Relaxed structures from a DFT study of these cases:
- tricarbonyl(trimethylenemethane)ruthenium adsorbed on a full inhibitor layer of pivalic acid (bound by tBuCOOH → C5H9O2* + ½ H2; 3.8 per nm²) on bare Ru(0001)
- the reaction Ru(tmm)(CO)3 → C7H5O3Ru* + H* (by C-H scission; Ru(tmm)(CO)3 = tricarbonyl(trimethylenemethane)ruthenium) at a full inhibitor layer of pivalic acid (bound by tBuCOOH → C5H9O2* + ½ H2; 3.8 per nm²) on bare Ru(0001)
- the reaction [C5H9O2]* + Ru(tmm)(CO)3 → [C5H9O2]Ru(tmm)(CO)2* + CO (Ru(tmm)(CO)3 = tricarbonyl(trimethylenemethane)ruthenium) at a full inhibitor layer of pivalic acid (bound by tBuCOOH → C5H9O2* + ½ H2; 3.8 per nm²) on bare Ru(0001)
- tricarbonyl(trimethylenemethane)ruthenium adsorbed on a full inhibitor layer of pivalic acid (bound by tBuCOOH → C5H9O2* + ½ H2; 3.8 per nm²), less one molecule per cell, on bare Ru(0001)
- the reaction Ru(tmm)(CO)3 → C7H5O3Ru* + H* (by C-H scission; Ru(tmm)(CO)3 = tricarbonyl(trimethylenemethane)ruthenium) at a full inhibitor layer of pivalic acid (bound by tBuCOOH → C5H9O2* + ½ H2; 3.8 per nm²), less one molecule per cell, on bare Ru(0001)
- the reaction Ru(tmm)(CO)3 → Ru(tmm)(CO)2* + CO* (Ru(tmm)(CO)3 = tricarbonyl(trimethylenemethane)ruthenium) at a full inhibitor layer of pivalic acid (bound by tBuCOOH → C5H9O2* + ½ H2; 3.8 per nm²), less one molecule per cell, on bare Ru(0001)
- the reaction Ru(tmm)(CO)3 → Ru(tmm)(CO)3* (between the inhibitors; Ru(tmm)(CO)3 = tricarbonyl(trimethylenemethane)ruthenium) at a full inhibitor layer of pivalic acid (bound by tBuCOOH → C5H9O2* + ½ H2; 3.8 per nm²), less one molecule per cell, on bare Ru(0001)
- the reaction [C5H9O2]* + Ru(tmm)(CO)3 → [C5H9O2]Ru(tmm)(CO)2* + CO (Ru(tmm)(CO)3 = tricarbonyl(trimethylenemethane)ruthenium) at a full inhibitor layer of pivalic acid (bound by tBuCOOH → C5H9O2* + ½ H2; 3.8 per nm²), less one molecule per cell, on bare Ru(0001)

They can include metastable forms and reference structures, such as a clean host or a free molecule. Learned potentials proposed many of the starting structures, and made any amorphous part.

A slab (C32H51O13Ru101), relaxed in r2SCAN+rVV10 with the first 50 atoms held:
197
Lattice="13.485 0 0 -6.7425 11.6784 0 0 0 30" pbc="T T F"
Ru 0 1.557 6
Ru 2.697 1.557 6
Ru 5.394 1.557 6
Ru 8.091 1.557 6
Ru 10.788 1.557 6
Ru -1.349 3.893 6
Ru 1.348 3.893 6
Ru 4.045 3.893 6
Ru 6.742 3.893 6
Ru 9.439 3.893 6
Ru -2.697 6.229 6
Ru 0 6.229 6
Ru 2.697 6.229 6
Ru 5.394 6.229 6
Ru 8.091 6.229 6
Ru -4.046 8.564 6
Ru -1.349 8.564 6
Ru 1.348 8.564 6
Ru 4.045 8.564 6
Ru 6.742 8.564 6
Ru -5.394 10.9 6
Ru -2.697 10.9 6
Ru 0 10.9 6
Ru 2.697 10.9 6
Ru 5.394 10.9 6
Ru 1.348 0.779 8.126
Ru 4.045 0.779 8.126
Ru 6.742 0.779 8.126
Ru 9.439 0.779 8.126
Ru 12.136 0.779 8.126
Ru 0 3.114 8.126
Ru 2.697 3.114 8.126
Ru 5.394 3.114 8.126
Ru 8.091 3.114 8.126
Ru 10.788 3.114 8.126
Ru -1.349 5.45 8.126
Ru 1.348 5.45 8.126
Ru 4.045 5.45 8.126
Ru 6.742 5.45 8.126
Ru 9.439 5.45 8.126
Ru -2.697 7.786 8.126
Ru 0 7.786 8.126
Ru 2.697 7.786 8.126
Ru 5.394 7.786 8.126
Ru 8.091 7.786 8.126
Ru -4.046 10.121 8.126
Ru -1.349 10.121 8.126
Ru 1.348 10.121 8.126
Ru 4.045 10.121 8.126
Ru 6.742 10.121 8.126
Ru 8.091 1.555 10.244
Ru 4.04 3.897 10.246
Ru 6.748 3.905 10.24
Ru 5.391 6.228 10.234
Ru 8.087 6.236 10.246
Ru 6.735 8.567 10.248
Ru 2.701 10.898 10.242
Ru -0.005 1.56 10.259
Ru 2.699 1.556 10.264
Ru 5.393 1.557 10.255
Ru 10.794 1.559 10.257
Ru -1.348 3.896 10.261
Ru 1.349 3.892 10.257
Ru 9.446 3.89 10.256
Ru -2.692 6.238 10.256
Ru -0.003 6.229 10.257
Ru 2.7 6.231 10.257
Ru -4.04 8.57 10.275
Ru -1.356 8.566 10.272
Ru 1.348 8.562 10.253
Ru 4.037 8.562 10.254
Ru -5.39 10.902 10.261
Ru -2.704 10.9 10.283
Ru -0.002 10.894 10.264
Ru 5.397 10.899 10.259
Ru 1.341 0.789 12.326
Ru 4.079 0.836 12.339
Ru 6.776 0.79 12.272
Ru 9.409 0.774 12.262
Ru 12.11 0.769 12.324
Ru 5.431 3.131 12.284
Ru 8.094 3.112 12.267
Ru 10.79 3.106 12.34
Ru 0.032 3.158 12.291
Ru 2.667 3.157 12.286
Ru -1.321 5.44 12.297
Ru 1.355 5.448 12.309
Ru 9.444 5.413 12.265
Ru 4.027 5.465 12.297
Ru 6.736 5.46 12.274
Ru 0.013 7.726 12.286
Ru 2.702 7.755 12.303
Ru 5.362 7.784 12.294
Ru 8.072 7.779 12.301
Ru -4.064 10.147 12.344
Ru -1.319 10.114 12.328
Ru 1.356 10.121 12.333
Ru 4.054 10.081 12.282
Ru 6.697 10.093 12.281
Ru -2.722 7.743 12.367
O 5.522 3.037 14.34
O 1.317 0.565 14.39
O 11.633 0.742 14.397
O 4.238 1.199 14.443
O 10.78 2.81 14.427
O 8.134 7.581 14.357
O 1.17 9.939 14.413
O -1.073 10 14.395
O -4.277 10.315 14.426
O -3.123 7.366 14.47
C 10.972 1.672 14.948
C 9.198 7.219 14.945
C 4.778 2.22 14.958
H 9.461 4.599 14.988
H 7.724 5.015 15.043
C 0.037 9.76 14.954
C -5.004 11.197 14.968
H 8.491 0.598 15.248
H -0.766 7.277 15.351
H 5.974 10.565 15.372
H 8.449 2.357 15.451
H 1.01 7.32 15.493
H 6.994 9.114 15.493
C 8.654 4.985 15.62
H 3.079 4.153 15.651
H 2.316 2.561 15.784
C 8.745 1.421 15.925
C 0.07 7.578 15.99
C 6.677 10.021 16.006
H 3.627 10.908 16.117
C 8.986 6.369 16.201
C 10.248 1.392 16.268
C 3.029 3.241 16.255
C 0.007 9.082 16.317
C -5.587 10.901 16.349
H 0.036 1.086 16.431
C 4.423 2.602 16.387
O -0.145 4.093 16.429
H 8.512 4.285 16.444
H 5.415 4.539 16.357
H 6.891 6.914 16.409
H -2.143 9.141 16.409
H -2.399 5.902 16.489
H -4.255 9.238 16.722
H 2.146 9.212 16.683
C 10.593 0.023 16.831
H 3.825 0.569 16.771
H 8.165 1.292 16.844
H 10.515 3.47 16.873
H 0.005 7.012 16.923
H 6.16 9.733 16.925
H 6.412 3.23 17
C 5.397 3.63 16.957
C 7.777 6.799 17.033
C -1.294 9.408 17.032
C 0.716 0.503 17.052
C -3.245 6.286 17.06
H 4.901 11.641 17.096
H 2.662 3.508 17.248
C 1.207 9.467 17.173
C -4.633 10.117 17.239
H -1.358 10.474 17.25
H 1.577 1.128 17.288
C 4.389 1.358 17.262
C 10.601 2.471 17.293
H 5.403 0.99 17.438
H 1.206 10.537 17.385
C 0.106 4.359 17.512
H -2.974 7.263 17.459
H 11.626 2.337 17.642
H 7.951 7.729 17.568
H -3.781 10.715 17.557
H 3.262 11.528 17.735
H 7.574 6.019 17.771
H 10.055 5.618 17.906
H 0.216 0.245 17.991
H 5.087 3.892 17.972
H -1.348 8.863 17.977
H 1.155 8.932 18.125
H -5.166 9.796 18.137
H 3.935 1.578 18.232
H 9.935 2.39 18.157
O 2.957 6.545 18.541
C 2.044 5.917 18.822
H 1.573 2.139 19.239
Ru 0.564 4.812 19.323
C -0.723 6.197 19.583
H -0.811 2.348 19.779
O -1.489 7.01 19.833
C 1.768 2.999 19.866
H 2.809 3.212 20.079
C -0.573 3.204 20.4
C 0.78 3.385 20.825
H -1.373 3.574 21.028
C 1.047 4.614 21.504
H 2.072 4.863 21.748
H 0.288 5.024 22.159

A slab (C32H51O13Ru101), relaxed in r2SCAN+rVV10 with the first 50 atoms held:
197
Lattice="13.485 0 0 -6.7425 11.6784 0 0 0 30" pbc="T T F"
Ru 0 1.557 6
Ru 2.697 1.557 6
Ru 5.394 1.557 6
Ru 8.091 1.557 6
Ru 10.788 1.557 6
Ru -1.349 3.893 6
Ru 1.348 3.893 6
Ru 4.045 3.893 6
Ru 6.742 3.893 6
Ru 9.439 3.893 6
Ru -2.697 6.229 6
Ru 0 6.229 6
Ru 2.697 6.229 6
Ru 5.394 6.229 6
Ru 8.091 6.229 6
Ru -4.046 8.564 6
Ru -1.349 8.564 6
Ru 1.348 8.564 6
Ru 4.045 8.564 6
Ru 6.742 8.564 6
Ru -5.394 10.9 6
Ru -2.697 10.9 6
Ru 0 10.9 6
Ru 2.697 10.9 6
Ru 5.394 10.9 6
Ru 1.348 0.779 8.126
Ru 4.045 0.779 8.126
Ru 6.742 0.779 8.126
Ru 9.439 0.779 8.126
Ru 12.136 0.779 8.126
Ru 0 3.114 8.126
Ru 2.697 3.114 8.126
Ru 5.394 3.114 8.126
Ru 8.091 3.114 8.126
Ru 10.788 3.114 8.126
Ru -1.349 5.45 8.126
Ru 1.348 5.45 8.126
Ru 4.045 5.45 8.126
Ru 6.742 5.45 8.126
Ru 9.439 5.45 8.126
Ru -2.697 7.786 8.126
Ru 0 7.786 8.126
Ru 2.697 7.786 8.126
Ru 5.394 7.786 8.126
Ru 8.091 7.786 8.126
Ru -4.046 10.121 8.126
Ru -1.349 10.121 8.126
Ru 1.348 10.121 8.126
Ru 4.045 10.121 8.126
Ru 6.742 10.121 8.126
Ru 2.707 1.556 10.246
Ru 5.382 1.555 10.246
Ru 1.351 3.897 10.227
Ru 4.049 3.911 10.235
Ru -0.008 6.233 10.241
Ru 2.715 6.226 10.227
Ru 5.401 6.233 10.203
Ru 1.344 8.553 10.249
Ru 4.043 8.569 10.249
Ru 2.701 10.898 10.248
Ru 0.006 1.555 10.256
Ru 8.092 1.554 10.257
Ru 10.786 1.553 10.257
Ru -1.362 3.895 10.255
Ru 6.75 3.891 10.257
Ru 9.427 3.884 10.272
Ru -2.706 6.228 10.286
Ru 8.093 6.224 10.264
Ru -4.039 8.574 10.271
Ru -1.357 8.567 10.27
Ru 6.74 8.57 10.267
Ru -5.399 10.896 10.282
Ru -2.689 10.892 10.271
Ru -0.003 10.889 10.264
Ru 5.394 10.891 10.252
Ru 9.448 0.743 12.265
Ru 1.37 0.794 12.298
Ru 4.059 0.794 12.278
Ru 6.737 0.779 12.291
Ru 12.128 0.777 12.303
Ru -0.012 3.115 12.256
Ru 5.375 3.1 12.263
Ru 10.777 3.065 12.304
Ru -1.346 5.443 12.306
Ru 6.707 5.442 12.285
Ru 9.414 5.406 12.309
Ru -2.716 7.783 12.335
Ru 0.011 7.751 12.271
Ru 2.677 7.807 12.276
Ru 5.356 7.791 12.302
Ru 8.107 7.78 12.304
Ru 1.365 10.099 12.307
Ru 4.037 10.103 12.279
Ru 6.74 10.122 12.334
Ru -4.057 10.156 12.338
Ru 2.739 3.12 12.399
Ru 8.031 3.076 12.352
Ru 4.007 5.443 12.406
Ru 1.366 5.461 12.372
Ru -1.308 10.097 12.354
C 5.326 6.255 13.952
C 2.139 2.532 14.142
C 0.521 5.002 14.084
H 6.339 5.772 14.174
H 5.492 7.377 14.174
O 6.749 0.816 14.353
O 12.108 0.998 14.377
O 10.745 2.767 14.374
H 10.22 5.055 14.409
H 8.394 5.181 14.419
O -2.953 7.663 14.418
O 8.284 7.655 14.396
O -0.965 9.864 14.446
O 1.276 9.99 14.379
O 6.968 10.244 14.399
O -4.275 10.337 14.417
O 7.526 2.897 14.521
O -0.632 4.968 14.486
O 1.661 1.525 14.607
Ru 2.476 4.591 14.647
C -4.077 7.357 14.91
H 3.039 7.436 14.95
C 6.983 1.867 15.013
C 11.402 1.866 14.964
C 9.305 5.096 15.028
C 4.389 5.756 14.972
H 0.958 7.317 15.026
C 0.181 9.728 14.965
C -5.4 10.261 14.995
H 5.194 3.775 15.055
H -0.791 7.381 15.302
H 9.23 4.142 15.524
C 4.481 4.443 15.524
C 3.272 6.501 15.461
C 0.184 7.526 15.764
H 4.372 2.061 15.875
H 4.917 0.391 15.964
C 9.396 6.29 15.992
H -1.956 5.931 16.22
C 0.299 8.964 16.29
H 2.477 9.11 16.299
H 5.201 11.414 16.322
C 5.008 1.373 16.431
H 0.047 2.238 16.406
C 1.873 4.286 16.413
H 7.246 6.328 16.363
H 6.882 8.372 16.429
C 6.494 1.799 16.474
C 11.375 1.822 16.487
H 9.279 2.332 16.504
H 3.106 6.529 16.533
C -5.441 10.202 16.526
H 0.288 0.42 16.561
H 4.392 4.337 16.598
H 0.298 6.809 16.582
H 0.388 11.432 16.595
H 6.569 3.98 16.664
H -1.793 9.026 16.703
H 5.912 9.793 16.729
H 3.516 11.667 16.717
H -0.965 3.622 16.787
C -2.813 6.222 16.821
H -3.896 8.683 16.753
H -3.315 10.341 16.757
C 11.272 0.354 16.904
H 2.007 0.545 16.904
C 8.186 6.281 16.914
C -0.838 2.551 16.951
H 10.331 3.637 17.036
C 1.641 9.156 16.995
C 6.864 9.323 16.952
C 10.181 2.564 17.062
C -4.125 9.692 17.081
C -5.629 11.619 17.062
C 7.236 0.661 17.174
C -0.865 9.196 17.237
H 8.294 0.868 17.304
C 6.722 3.088 17.261
H -2.596 7.176 17.297
H 4.629 1.313 17.455
O 1.621 4.19 17.529
H 8.2 5.352 17.483
H 1.693 10.107 17.523
H -2.939 5.491 17.621
H 8.22 7.105 17.625
H 7.738 3.128 17.652
H 1.761 8.363 17.738
H -0.885 10.199 17.657
H 11.492 0.236 17.968
H -0.668 2.383 18.018
H 6.914 9.14 18.029
H 10.038 2.269 18.105
H 6.042 3.122 18.116
H -0.798 8.484 18.064
H -5.841 11.573 18.134
H 6.801 0.504 18.164
H -4.161 9.693 18.174

A slab (C25H45O10Ru100), relaxed in r2SCAN+rVV10 with the first 50 atoms held:
180
Lattice="13.485 0 0 -6.7425 11.6784 0 0 0 25" pbc="T T F"
Ru 0 1.557 6
Ru 2.697 1.557 6
Ru 5.394 1.557 6
Ru 8.091 1.557 6
Ru 10.788 1.557 6
Ru -1.349 3.893 6
Ru 1.348 3.893 6
Ru 4.045 3.893 6
Ru 6.742 3.893 6
Ru 9.439 3.893 6
Ru -2.697 6.229 6
Ru 0 6.229 6
Ru 2.697 6.229 6
Ru 5.394 6.229 6
Ru 8.091 6.229 6
Ru -4.046 8.564 6
Ru -1.349 8.564 6
Ru 1.348 8.564 6
Ru 4.045 8.564 6
Ru 6.742 8.564 6
Ru -5.394 10.9 6
Ru -2.697 10.9 6
Ru 0 10.9 6
Ru 2.697 10.9 6
Ru 5.394 10.9 6
Ru 1.348 0.779 8.126
Ru 4.045 0.779 8.126
Ru 6.742 0.779 8.126
Ru 9.439 0.779 8.126
Ru 12.136 0.779 8.126
Ru 0 3.114 8.126
Ru 2.697 3.114 8.126
Ru 5.394 3.114 8.126
Ru 8.091 3.114 8.126
Ru 10.788 3.114 8.126
Ru -1.349 5.45 8.126
Ru 1.348 5.45 8.126
Ru 4.045 5.45 8.126
Ru 6.742 5.45 8.126
Ru 9.439 5.45 8.126
Ru -2.697 7.786 8.126
Ru 0 7.786 8.126
Ru 2.697 7.786 8.126
Ru 5.394 7.786 8.126
Ru 8.091 7.786 8.126
Ru -4.046 10.121 8.126
Ru -1.349 10.121 8.126
Ru 1.348 10.121 8.126
Ru 4.045 10.121 8.126
Ru 6.742 10.121 8.126
Ru 0.002 1.559 10.243
Ru 5.39 1.558 10.246
Ru -1.35 3.901 10.249
Ru 4.036 3.9 10.247
Ru 2.698 6.229 10.247
Ru 1.35 8.56 10.248
Ru 2.7 1.558 10.251
Ru 8.096 1.557 10.267
Ru 10.791 1.563 10.26
Ru 1.352 3.893 10.252
Ru 6.745 3.9 10.252
Ru 9.435 3.887 10.274
Ru -2.698 6.231 10.265
Ru -0.001 6.22 10.255
Ru 5.395 6.234 10.254
Ru 8.087 6.229 10.255
Ru -4.042 8.568 10.267
Ru -1.356 8.563 10.267
Ru 4.049 8.563 10.254
Ru 6.736 8.569 10.266
Ru -5.394 10.898 10.253
Ru -2.684 10.894 10.258
Ru -0.001 10.892 10.262
Ru 2.704 10.897 10.251
Ru 5.394 10.895 10.254
Ru 1.348 0.833 12.277
Ru 4.038 0.813 12.279
Ru 6.728 0.784 12.285
Ru 9.483 0.776 12.314
Ru 12.172 0.778 12.267
Ru 0.024 3.129 12.293
Ru 2.684 3.113 12.304
Ru 8.021 3.109 12.332
Ru 10.802 3.107 12.32
Ru 5.339 3.163 12.272
Ru -1.317 5.436 12.29
Ru 1.36 5.434 12.299
Ru 9.436 5.423 12.296
Ru 4.04 5.461 12.303
Ru 6.698 5.459 12.285
Ru 0.014 7.725 12.279
Ru -2.712 7.765 12.344
Ru 2.71 7.758 12.292
Ru 5.363 7.776 12.305
Ru 8.09 7.776 12.316
Ru 1.373 10.105 12.29
Ru 4.065 10.097 12.285
Ru -4.044 10.166 12.3
Ru -1.299 10.091 12.35
Ru 6.753 10.148 12.354
O 6.608 0.916 14.342
O 1.32 9.983 14.347
O -4.174 10.422 14.343
O 9.716 0.903 14.398
O 10.755 2.891 14.386
O 7.474 2.977 14.416
O -2.976 7.614 14.445
O 8.266 7.745 14.392
O -0.912 9.757 14.426
O 7.068 10.366 14.444
H 9.872 5.026 14.645
H 8.089 5.223 14.804
C 6.803 2.025 14.915
C -4.122 7.426 14.945
C 0.248 9.616 14.916
C 10.353 1.837 14.961
H 1.255 7.146 15.005
C -5.274 10.461 14.974
H 4.165 2.147 15.067
H -0.522 7.123 15.122
H 4.812 3.784 15.244
C 9.035 5.187 15.346
H 12.596 0.66 15.486
C 0.403 7.333 15.667
H -0.692 2.39 15.805
C 4.677 2.825 15.755
H 1.245 1.191 15.901
H 9.012 4.316 15.991
C 9.239 6.487 16.14
C 12.363 1.464 16.19
C 6.029 2.249 16.215
C 0.42 8.783 16.19
H 2.591 8.922 16.191
H 5.347 0.191 16.275
H 2.908 0.762 16.259
C 10.853 1.623 16.384
H -2.112 6.177 16.413
H 7.11 6.866 16.416
H 3.691 11.175 16.37
H 0.473 6.636 16.507
H -3.05 10.327 16.496
C -5.162 10.755 16.467
C 1.875 0.59 16.554
H 4.03 2.988 16.621
H 6.832 4.211 16.621
H -1.675 8.813 16.648
H 11.067 3.724 16.833
H 6.16 10.757 16.798
C 5.821 0.919 16.932
C 1.753 9.047 16.878
C 10.239 0.372 16.989
C -3.001 6.389 17.006
C 8.01 6.722 17.014
H -4.046 8.966 16.999
C -3.943 10.047 17.047
H 9.155 0.481 17.07
C 6.692 3.263 17.133
H -0.662 1.233 17.15
C -0.733 8.985 17.158
H 6.949 9.239 17.15
C 7.063 10.321 17.21
H 6.777 0.504 17.261
C 10.651 2.829 17.292
H 1.791 10.056 17.287
H 7.66 2.906 17.488
H 9.602 3.004 17.527
H 1.746 0.937 17.582
H -2.833 7.309 17.564
H -0.735 9.994 17.572
H -3.138 5.587 17.732
H 7.867 5.852 17.657
H 8.141 7.584 17.668
H 1.87 8.342 17.705
H 5.191 1.067 17.814
H 10.646 0.199 17.989
H 6.057 3.432 18.005
H -0.643 8.277 17.985
H -3.817 10.33 18.096
H 11.176 2.65 18.234
H 7.142 10.601 18.264

A slab (C32H51O13Ru101), relaxed in r2SCAN+rVV10 with the first 50 atoms held:
197
Lattice="13.485 0 0 -6.7425 11.6784 0 0 0 30" pbc="T T F"
Ru 0 1.557 6
Ru 2.697 1.557 6
Ru 5.394 1.557 6
Ru 8.091 1.557 6
Ru 10.788 1.557 6
Ru -1.349 3.893 6
Ru 1.348 3.893 6
Ru 4.045 3.893 6
Ru 6.742 3.893 6
Ru 9.439 3.893 6
Ru -2.697 6.229 6
Ru 0 6.229 6
Ru 2.697 6.229 6
Ru 5.394 6.229 6
Ru 8.091 6.229 6
Ru -4.046 8.564 6
Ru -1.349 8.564 6
Ru 1.348 8.564 6
Ru 4.045 8.564 6
Ru 6.742 8.564 6
Ru -5.394 10.9 6
Ru -2.697 10.9 6
Ru 0 10.9 6
Ru 2.697 10.9 6
Ru 5.394 10.9 6
Ru 1.348 0.779 8.126
Ru 4.045 0.779 8.126
Ru 6.742 0.779 8.126
Ru 9.439 0.779 8.126
Ru 12.136 0.779 8.126
Ru 0 3.114 8.126
Ru 2.697 3.114 8.126
Ru 5.394 3.114 8.126
Ru 8.091 3.114 8.126
Ru 10.788 3.114 8.126
Ru -1.349 5.45 8.126
Ru 1.348 5.45 8.126
Ru 4.045 5.45 8.126
Ru 6.742 5.45 8.126
Ru 9.439 5.45 8.126
Ru -2.697 7.786 8.126
Ru 0 7.786 8.126
Ru 2.697 7.786 8.126
Ru 5.394 7.786 8.126
Ru 8.091 7.786 8.126
Ru -4.046 10.121 8.126
Ru -1.349 10.121 8.126
Ru 1.348 10.121 8.126
Ru 4.045 10.121 8.126
Ru 6.742 10.121 8.126
Ru 2.709 1.552 10.236
Ru -1.359 3.88 10.246
Ru 1.334 3.907 10.228
Ru 4.065 3.9 10.231
Ru 0.004 6.23 10.222
Ru 2.708 6.214 10.247
Ru 5.403 6.238 10.196
Ru 1.347 8.562 10.248
Ru 4.047 8.572 10.244
Ru 0.009 1.548 10.253
Ru 5.39 1.552 10.252
Ru 8.092 1.553 10.256
Ru 10.79 1.551 10.262
Ru 6.747 3.889 10.263
Ru 9.434 3.886 10.275
Ru -2.711 6.234 10.261
Ru 8.094 6.223 10.262
Ru -4.035 8.572 10.276
Ru -1.359 8.558 10.267
Ru 6.743 8.573 10.263
Ru -5.397 10.9 10.283
Ru -2.689 10.891 10.271
Ru -0.003 10.886 10.267
Ru 2.7 10.897 10.253
Ru 5.395 10.893 10.255
Ru 9.459 0.743 12.27
Ru 1.385 0.815 12.301
Ru 4.065 0.785 12.277
Ru 6.754 0.766 12.297
Ru 12.14 0.786 12.318
Ru 10.764 3.049 12.313
Ru 0.016 3.122 12.273
Ru 5.378 3.101 12.277
Ru 8.02 3.084 12.346
Ru 2.694 3.164 12.336
Ru 6.711 5.448 12.281
Ru 9.424 5.409 12.303
Ru 1.4 5.479 12.317
Ru 0.021 7.723 12.268
Ru 2.676 7.786 12.272
Ru 5.359 7.798 12.3
Ru 8.106 7.776 12.302
Ru 1.361 10.086 12.306
Ru 4.042 10.115 12.282
Ru 6.743 10.124 12.33
Ru -4.057 10.15 12.339
Ru -1.331 5.434 12.353
Ru 4.032 5.444 12.383
Ru -2.72 7.768 12.351
Ru -1.314 10.089 12.35
C 5.336 6.292 13.956
C -0.965 4.868 14.088
C 2.256 2.527 14.173
H 6.352 5.818 14.175
H 5.515 7.422 14.153
O 6.867 0.75 14.356
O 12.216 1.133 14.393
O 10.529 2.593 14.362
H 8.42 5.152 14.393
O -3.01 7.608 14.446
O 8.232 7.628 14.394
O -0.985 9.814 14.434
O 1.259 9.862 14.369
O 6.963 10.239 14.386
O -4.279 10.29 14.414
O 1.783 1.463 14.523
O 7.374 2.911 14.514
Ru 2.766 4.436 14.577
H 10.212 4.961 14.577
C -4.14 7.324 14.933
H 2.993 7.416 14.85
C 0.155 9.611 14.946
C 6.96 1.825 15.015
C 11.332 1.829 14.972
C 4.439 5.834 15.035
H 0.943 7.157 14.956
C -5.406 10.234 14.986
C 9.26 5.056 15.103
O -0.833 4.491 15.181
H -0.806 7.238 15.197
H 5.42 3.953 15.276
C 3.259 6.514 15.4
H 9.076 4.126 15.62
H 4.793 0.453 15.746
C 4.61 4.559 15.659
C 0.159 7.371 15.684
H 4.351 2.164 15.824
C 9.29 6.275 16.04
C 1.848 4.27 16.194
C 0.247 8.801 16.243
H 5.058 11.278 16.158
C 4.921 1.377 16.316
H 7.12 6.273 16.321
H 2.422 8.985 16.333
H 3.323 11.497 16.288
H 0.227 0.375 16.444
H 9.088 2.136 16.414
H -2.046 6.213 16.394
H 2.948 6.504 16.436
H 6.835 8.374 16.393
C 6.426 1.707 16.459
C 11.194 1.66 16.483
H 0.248 6.642 16.493
C -5.463 10.191 16.513
H 0.139 11.289 16.527
H -0.154 2.171 16.637
H -1.859 8.805 16.602
C 11.03 0.147 16.69
H 4.437 4.483 16.726
H 6.702 3.858 16.775
H -3.93 8.682 16.813
H 5.893 9.8 16.755
H -3.333 10.333 16.754
H 1.926 0.563 16.857
C -2.976 6.225 16.949
C 8.04 6.26 16.907
C 6.842 9.31 16.94
C 9.958 2.349 17.027
C 1.559 9.01 16.996
C -5.699 11.616 17
C 7.058 0.49 17.13
H 10.094 3.425 17.069
C -4.152 9.706 17.097
C -1.075 2.272 17.2
O 1.377 4.222 17.244
C -0.949 8.986 17.161
H 8.128 0.601 17.28
H 4.501 1.228 17.315
C 6.676 2.934 17.339
H -1.235 3.337 17.353
H 8.056 5.342 17.495
H 1.569 9.962 17.526
H -3.019 5.318 17.556
H -2.966 7.069 17.638
H 8.027 7.095 17.604
H -0.999 9.979 17.603
H 1.666 8.218 17.741
H 4.323 11.577 17.753
H 7.621 2.846 17.872
H 9.773 1.997 18.045
H -0.885 8.257 17.973
H 6.913 9.101 18.01
H 6.593 0.347 18.109
H 5.887 3.014 18.091
H -5.954 11.599 18.063
H -0.942 1.798 18.174
H -4.197 9.751 18.189
